Relaxed crystal structures

Sn4Te3S (P2/c), relaxed in r2SCAN+rVV10:
{"group": "P2/c", "cell": {"a": 7.54, "b": 9.019, "c": 7.641, "beta": 110.04}, "sites": [["Sn", "4g", 0.2571, 0.1322, 0.4885], ["Sn", "4g", 0.2699, 0.3515, 0.0193], ["Te", "2e", 0, 0.3635, 0.25], ["Te", "2e", 0, 0.8764, 0.25], ["Te", "2f", 0.5, 0.6234, 0.25], ["S", "2f", 0.5, 0.1533, 0.25]]}

Si4Te3Se (P2/c), relaxed in r2SCAN+rVV10:
{"group": "P2/c", "cell": {"a": 6.987, "b": 8.282, "c": 7.007, "beta": 110.11}, "sites": [["Si", "4g", 0.245, 0.1474, 0.492], ["Si", "4g", 0.2698, 0.3435, 0.017], ["Te", "2e", 0, 0.3717, 0.25], ["Te", "2e", 0, 0.8768, 0.25], ["Te", "2f", 0.5, 0.623, 0.25], ["Se", "2f", 0.5, 0.1427, 0.25]]}

Sn4Te3Se (P2/c), relaxed in r2SCAN+rVV10:
{"group": "P2/c", "cell": {"a": 7.641, "b": 8.833, "c": 7.654, "beta": 109.51}, "sites": [["Sn", "4g", 0.2619, 0.1205, 0.4971], ["Sn", "4g", 0.2556, 0.3667, 0.0081], ["Te", "2e", 0, 0.3744, 0.25], ["Te", "2e", 0, 0.8753, 0.25], ["Te", "2f", 0.5, 0.625, 0.25], ["Se", "2f", 0.5, 0.1259, 0.25]]}

Ge4Te3S (P2/c), relaxed in r2SCANh:
{"group": "P2/c", "cell": {"a": 7.145, "b": 8.881, "c": 7.19, "beta": 111.32}, "sites": [["Ge", "4g", 0.2477, 0.1546, 0.4972], ["Ge", "4g", 0.2753, 0.3332, 0.0217], ["Te", "2e", 0, 0.3624, 0.25], ["Te", "2e", 0, 0.877, 0.25], ["Te", "2f", 0.5, 0.6234, 0.25], ["S", "2f", 0.5, 0.1614, 0.25]]}
